Relaxed surfaces of HOCaS3CdIn (R-3m)

Miller indices refer to the conventional cell with roughly a = 3.8 Å, c = 68.7 Å. A slab's termination, or an adsorbate's site, needn't be the most stable one. Unless it was free, the lattice is the bulk crystal's, which may come from another functional.

A (0001) slab (2 Ca, 2 Cd, 2 H, 2 In, 2 O and 6 S atoms), relaxed in r2SCAN+rVV10:
16
Lattice="3.776 0 0 -1.888 3.2701 0 0 0 35.059" pbc="T T F"
S 0 0 7.358
In 1.888 1.09 8.593
S 0 2.18 10.377
Cd 0 0 11.965
S 1.888 1.09 13.544
Ca 0 2.18 15.26
O 0 0 16.307
H 0 0 17.272
H 1.888 1.09 17.787
O 1.888 1.09 18.752
Ca 0 2.18 19.799
S 0 0 21.515
Cd 1.888 1.09 23.094
S 0 2.18 24.682
In 0 0 26.466
S 1.888 1.09 27.701

A (0001) slab (2 Ca, 2 Cd, 2 H, 2 In, 2 O and 6 S atoms), relaxed in r2SCAN+rVV10:
16
Lattice="3.776 0 0 -1.888 3.2701 0 0 0 37.3291" pbc="T T F"
H 0 0 7.257
O 0 0 8.219
Ca 1.888 1.09 9.26
S 0 2.18 10.982
Cd 0 0 12.56
S 1.888 1.09 14.15
In 0 2.18 15.932
S 0 0 17.166
S 1.888 1.09 20.163
In 0 2.18 21.397
S 0 0 23.179
Cd 1.888 1.09 24.769
S 0 2.18 26.347
Ca 0 0 28.069
O 1.888 1.09 29.11
H 1.888 1.09 30.072

A (0001) slab (4 Ca, 4 Cd, 4 H, 4 In, 4 O and 12 S atoms), relaxed in r2SCAN+rVV10 with the first 18 atoms held:
32
Lattice="3.776 0 0 -1.888 3.2701 0 0 0 57.8784" pbc="T T F"
H 0 0 17.274
H 1.888 1.09 17.785
O 1.888 1.09 18.745
Ca 0 2.18 19.783
S 0 0 21.48
Cd 1.888 1.09 23.03
S 0 2.18 24.592
In 0 0 26.348
S 1.888 1.09 27.549
S 0 2.18 30.329
In 0 0 31.531
S 1.888 1.09 33.286
Cd 0 2.18 34.848
S 0 0 36.398
Ca 1.888 1.09 38.096
O 0 2.18 39.134
H 0 2.18 40.094
H 0 0 40.604
S 0 0 7.356
In 1.888 1.09 8.591
S 0 2.18 10.374
Cd 0 0 11.963
S 1.888 1.09 13.541
Ca 0 2.18 15.26
O 0 0 16.309
O 0 0 41.57
Ca 1.888 1.09 42.619
S 0 2.18 44.338
Cd 0 0 45.916
S 1.888 1.09 47.504
In 0 2.18 49.288
S 0 0 50.522
